Relaxed surfaces of Ir15Ni6Ga2Pt4 (C2/m)

Miller indices refer to the conventional cell with roughly a = 4.7 Å, b = 8.1 Å, c = 19.4 Å, beta = 89.7°. A slab's termination, or an adsorbate's site, needn't be the most stable one. Unless it was free, the lattice is the bulk crystal's, which may come from another functional.

A (001) slab (2 Ga, 15 Ir, 6 Ni and 4 Pt atoms, net moment 5.2 μB), relaxed in r2SCAN:
27
Lattice="4.6776 0 0 2.3388 4.061 0 0 0 31.4426" pbc="T T F"
Ga 1.565 0 7.116
Pt 3.903 1.352 7.18
Pt 1.564 2.709 7.18
Ni 0.054 0 9.225
Ni 2.316 1.308 9.226
Ni 4.655 2.753 9.226
Ir 3.118 0 11.27
Ir 0.782 1.352 11.269
Ir 3.121 2.709 11.269
Ir 1.56 0 13.49
Ir 3.898 1.353 13.502
Ir 1.559 2.708 13.502
Ir 0 0 15.721
Ir 2.339 1.349 15.721
Ir 4.678 2.712 15.721
Ir 0.779 1.353 17.94
Ir 3.118 2.708 17.94
Ir 3.117 0 17.952
Ir 1.56 0 20.173
Ir 3.896 1.352 20.174
Ir 6.234 2.709 20.174
Ni 4.624 0 22.218
Ni 2.361 1.308 22.217
Ni 4.7 2.753 22.217
Ga 3.113 0 24.327
Pt 5.452 1.352 24.263
Pt 3.114 2.709 24.263

A (001) slab with H added as an adsorbate (6 Ga, 1 H, 45 Ir, 18 Ni and 12 Pt atoms, net moment 13.7 μB), relaxed in r2SCAN with the first 45 atoms held:
82
Lattice="7.0164 4.061 0 -7.0164 4.061 0 0 0 31.4426" pbc="T T F"
Pt -0.775 1.352 5.93
Pt -3.114 2.709 5.93
Pt 1.564 2.709 5.93
Ga -5.451 4.061 5.866
Ga -0.774 4.061 5.866
Ga 3.904 4.061 5.866
Pt -3.114 5.413 5.93
Pt 1.564 5.413 5.93
Pt -0.775 6.77 5.93
Ni -4.7 2.753 7.976
Ni -0.022 2.753 7.976
Ni 4.655 2.753 7.976
Ni -6.962 4.061 7.975
Ni -2.285 4.061 7.975
Ni 2.393 4.061 7.975
Ni -4.7 5.369 7.976
Ni -0.022 5.369 7.976
Ni 4.655 5.369 7.976
Ir 0.782 1.352 10.019
Ir -1.557 2.709 10.019
Ir 3.121 2.709 10.019
Ir -3.899 4.061 10.02
Ir 0.779 4.061 10.02
Ir 5.457 4.061 10.02
Ir -1.557 5.413 10.019
Ir 3.121 5.413 10.019
Ir 0.782 6.77 10.019
Ir -5.456 4.061 12.24
Ir -0.778 4.061 12.24
Ir 3.899 4.061 12.24
Ir -0.779 1.353 12.252
Ir -3.118 2.708 12.252
Ir 1.559 2.708 12.252
Ir -3.118 5.414 12.252
Ir 1.559 5.414 12.252
Ir -0.779 6.769 12.252
Ir 0 0 14.471
Ir -4.678 2.712 14.471
Ir 0 2.712 14.471
Ir 4.678 2.712 14.471
Ir -2.339 4.061 14.471
Ir 2.339 4.061 14.471
Ir -4.678 5.41 14.471
Ir 0 5.41 14.471
Ir 4.678 5.41 14.471
Ir 0.775 1.352 16.689
Ir -1.561 2.711 16.687
Ir 3.113 2.706 16.687
Ir -3.901 4.062 16.701
Ir 0.779 4.059 16.701
Ir 5.456 4.062 16.701
Ir -1.56 5.418 16.685
Ir 3.121 5.412 16.691
Ir 0.783 6.768 16.687
Ir -0.792 1.36 18.918
Ir -3.12 2.712 18.919
Ir 1.551 2.705 18.919
Ir -5.459 4.059 18.919
Ir -0.782 4.072 18.918
Ir 3.896 4.05 18.917
Ir -3.118 5.414 18.919
Ir 1.562 5.411 18.919
Ir -0.776 6.771 18.917
Ni -0.029 0.094 20.955
Ni -0.004 2.738 20.958
Ni -4.652 2.752 20.958
Ni 2.28 4.002 20.958
Ni -2.396 4.067 20.962
Ni 4.658 5.34 20.951
Ni -4.71 5.375 20.956
Ni 0.069 5.395 20.959
Ni -2.269 6.797 20.954
Pt 3.261 2.609 22.988
Pt -1.733 2.656 22.99
Ga 5.458 4.072 23.037
Pt -1.409 5.343 23.013
Pt 2.978 5.316 23.013
Pt 0.792 6.928 22.989
Ga 0.778 4.047 23.08
Ga -3.917 4.074 23.052
Pt 0.751 1.518 23.167
H 0.752 1.609 24.738

A (001) slab with H added as an adsorbate (6 Ga, 1 H, 45 Ir, 18 Ni and 12 Pt atoms, net moment 13.4 μB), relaxed in r2SCAN with the first 45 atoms held:
82
Lattice="7.0164 4.061 0 -7.0164 4.061 0 0 0 31.4426" pbc="T T F"
Pt -0.775 1.352 5.93
Pt -3.114 2.709 5.93
Pt 1.564 2.709 5.93
Ga -5.451 4.061 5.866
Ga -0.774 4.061 5.866
Ga 3.904 4.061 5.866
Pt -3.114 5.413 5.93
Pt 1.564 5.413 5.93
Pt -0.775 6.77 5.93
Ni -4.7 2.753 7.976
Ni -0.022 2.753 7.976
Ni 4.655 2.753 7.976
Ni -6.962 4.061 7.975
Ni -2.285 4.061 7.975
Ni 2.393 4.061 7.975
Ni -4.7 5.369 7.976
Ni -0.022 5.369 7.976
Ni 4.655 5.369 7.976
Ir 0.782 1.352 10.019
Ir -1.557 2.709 10.019
Ir 3.121 2.709 10.019
Ir -3.899 4.061 10.02
Ir 0.779 4.061 10.02
Ir 5.457 4.061 10.02
Ir -1.557 5.413 10.019
Ir 3.121 5.413 10.019
Ir 0.782 6.77 10.019
Ir -5.456 4.061 12.24
Ir -0.778 4.061 12.24
Ir 3.899 4.061 12.24
Ir -0.779 1.353 12.252
Ir -3.118 2.708 12.252
Ir 1.559 2.708 12.252
Ir -3.118 5.414 12.252
Ir 1.559 5.414 12.252
Ir -0.779 6.769 12.252
Ir 0 0 14.471
Ir -4.678 2.712 14.471
Ir 0 2.712 14.471
Ir 4.678 2.712 14.471
Ir -2.339 4.061 14.471
Ir 2.339 4.061 14.471
Ir -4.678 5.41 14.471
Ir 0 5.41 14.471
Ir 4.678 5.41 14.471
Ir 0.779 1.349 16.692
Ir -1.556 2.708 16.689
Ir 3.115 2.712 16.691
Ir -3.899 4.059 16.699
Ir 0.776 4.062 16.699
Ir 5.455 4.061 16.7
Ir -1.565 5.414 16.688
Ir 3.12 5.418 16.688
Ir 0.777 6.763 16.688
Ir -0.778 1.349 18.924
Ir -3.112 2.711 18.916
Ir 1.548 2.707 18.919
Ir -5.458 4.05 18.914
Ir -0.781 4.066 18.918
Ir 3.896 4.063 18.921
Ir -3.131 5.419 18.915
Ir 1.559 5.408 18.917
Ir -0.787 6.767 18.916
Ni -4.596 2.698 20.947
Ni -2.386 4.11 20.946
Ni -4.715 5.346 20.938
Ni -2.3 1.338 20.964
Ni -0.034 2.781 20.968
Ni 4.671 2.761 20.953
Ni 2.291 4.053 20.963
Ni 0.048 5.387 20.952
Ni -0.042 8.085 20.951
Pt 0.607 1.343 22.995
Pt 3.03 2.554 22.996
Ga 5.505 4.014 23.048
Ga -3.932 4.075 23.02
Ga 0.787 4.054 23.047
Pt -1.482 5.556 23.004
Pt 0.956 6.736 23.003
Pt -1.643 2.88 23.083
Pt 3.251 5.219 23.092
H -2.73 2.052 24.2

A (001) slab with O added as an adsorbate (6 Ga, 45 Ir, 18 Ni, 1 O and 12 Pt atoms, net moment 14.2 μB), relaxed in r2SCAN with the first 45 atoms held:
82
Lattice="7.0164 4.061 0 -7.0164 4.061 0 0 0 31.4426" pbc="T T F"
Pt -0.775 1.352 5.93
Pt -3.114 2.709 5.93
Pt 1.564 2.709 5.93
Ga -5.451 4.061 5.866
Ga -0.774 4.061 5.866
Ga 3.904 4.061 5.866
Pt -3.114 5.413 5.93
Pt 1.564 5.413 5.93
Pt -0.775 6.77 5.93
Ni -4.7 2.753 7.976
Ni -0.022 2.753 7.976
Ni 4.655 2.753 7.976
Ni -6.962 4.061 7.975
Ni -2.285 4.061 7.975
Ni 2.393 4.061 7.975
Ni -4.7 5.369 7.976
Ni -0.022 5.369 7.976
Ni 4.655 5.369 7.976
Ir 0.782 1.352 10.019
Ir -1.557 2.709 10.019
Ir 3.121 2.709 10.019
Ir -3.899 4.061 10.02
Ir 0.779 4.061 10.02
Ir 5.457 4.061 10.02
Ir -1.557 5.413 10.019
Ir 3.121 5.413 10.019
Ir 0.782 6.77 10.019
Ir -5.456 4.061 12.24
Ir -0.778 4.061 12.24
Ir 3.899 4.061 12.24
Ir -0.779 1.353 12.252
Ir -3.118 2.708 12.252
Ir 1.559 2.708 12.252
Ir -3.118 5.414 12.252
Ir 1.559 5.414 12.252
Ir -0.779 6.769 12.252
Ir 0 0 14.471
Ir -4.678 2.712 14.471
Ir 0 2.712 14.471
Ir 4.678 2.712 14.471
Ir -2.339 4.061 14.471
Ir 2.339 4.061 14.471
Ir -4.678 5.41 14.471
Ir 0 5.41 14.471
Ir 4.678 5.41 14.471
Ir 0.778 1.357 16.683
Ir -1.562 2.706 16.686
Ir 3.119 2.704 16.686
Ir -3.901 4.063 16.697
Ir 0.777 4.06 16.697
Ir 5.455 4.06 16.703
Ir -1.558 5.415 16.695
Ir 3.115 5.408 16.686
Ir 0.78 6.772 16.695
Ir -0.784 1.36 18.913
Ir -3.129 2.702 18.903
Ir 1.561 2.708 18.922
Ir -5.459 4.068 18.913
Ir -0.777 4.052 18.92
Ir 3.891 4.058 18.914
Ir -3.115 5.41 18.927
Ir 1.553 5.407 18.919
Ir -0.78 6.771 18.928
Ni -0.021 0.073 20.946
Ni -4.703 2.782 20.936
Ni -2.405 3.996 20.939
Ni -0.005 5.356 20.949
Ni 4.674 5.363 20.939
Ni 0.071 2.736 20.986
Ni 4.676 2.75 20.962
Ni 2.286 4.058 20.987
Ni -4.629 5.392 20.965
Pt -1.502 2.587 22.975
Ga -3.902 4.008 23.049
Ga 5.467 4.084 23.02
Pt -1.672 5.277 22.977
Pt 3.028 5.522 22.969
Pt 0.627 6.797 22.97
Pt 0.9 1.286 23.096
Pt 3.288 2.844 23.105
Ga 0.638 4.259 23.199
O 1.508 2.955 24.197

A (001) slab with O added as an adsorbate (6 Ga, 45 Ir, 18 Ni, 1 O and 12 Pt atoms, net moment 14.5 μB), relaxed in r2SCAN with the first 45 atoms held:
82
Lattice="7.0164 4.061 0 -7.0164 4.061 0 0 0 31.4426" pbc="T T F"
Pt -0.775 1.352 5.93
Pt -3.114 2.709 5.93
Pt 1.564 2.709 5.93
Ga -5.451 4.061 5.866
Ga -0.774 4.061 5.866
Ga 3.904 4.061 5.866
Pt -3.114 5.413 5.93
Pt 1.564 5.413 5.93
Pt -0.775 6.77 5.93
Ni -4.7 2.753 7.976
Ni -0.022 2.753 7.976
Ni 4.655 2.753 7.976
Ni -6.962 4.061 7.975
Ni -2.285 4.061 7.975
Ni 2.393 4.061 7.975
Ni -4.7 5.369 7.976
Ni -0.022 5.369 7.976
Ni 4.655 5.369 7.976
Ir 0.782 1.352 10.019
Ir -1.557 2.709 10.019
Ir 3.121 2.709 10.019
Ir -3.899 4.061 10.02
Ir 0.779 4.061 10.02
Ir 5.457 4.061 10.02
Ir -1.557 5.413 10.019
Ir 3.121 5.413 10.019
Ir 0.782 6.77 10.019
Ir -5.456 4.061 12.24
Ir -0.778 4.061 12.24
Ir 3.899 4.061 12.24
Ir -0.779 1.353 12.252
Ir -3.118 2.708 12.252
Ir 1.559 2.708 12.252
Ir -3.118 5.414 12.252
Ir 1.559 5.414 12.252
Ir -0.779 6.769 12.252
Ir 0 0 14.471
Ir -4.678 2.712 14.471
Ir 0 2.712 14.471
Ir 4.678 2.712 14.471
Ir -2.339 4.061 14.471
Ir 2.339 4.061 14.471
Ir -4.678 5.41 14.471
Ir 0 5.41 14.471
Ir 4.678 5.41 14.471
Ir 0.779 1.352 16.685
Ir -1.56 2.709 16.694
Ir 3.119 2.706 16.686
Ir -3.898 4.061 16.703
Ir 0.778 4.061 16.697
Ir 5.456 4.061 16.698
Ir -1.56 5.413 16.694
Ir 3.119 5.416 16.686
Ir 0.779 6.77 16.685
Ir -0.78 1.35 18.925
Ir -3.121 2.707 18.925
Ir 1.558 2.707 18.909
Ir -5.467 4.061 18.916
Ir -0.775 4.061 18.93
Ir 3.898 4.061 18.912
Ir -3.121 5.415 18.925
Ir 1.558 5.415 18.909
Ir -0.78 6.772 18.925
Ni -4.696 2.761 20.949
Ni -2.405 4.061 20.948
Ni 2.278 4.061 20.937
Ni -4.696 5.361 20.949
Ni 0.059 2.738 20.966
Ni 4.703 2.764 20.962
Ni 6.978 4.061 20.991
Ni 0.059 5.384 20.966
Ni 4.703 5.358 20.962
Pt -1.552 2.704 22.963
Pt 3.051 2.676 22.961
Ga -3.852 4.061 23.023
Pt -1.552 5.418 22.963
Pt 3.051 5.446 22.961
Pt 0.8 1.366 23.119
Ga 0.754 4.061 23.059
Pt 0.8 6.756 23.119
Ga 5.153 4.061 23.2
O 6.683 4.061 24.246
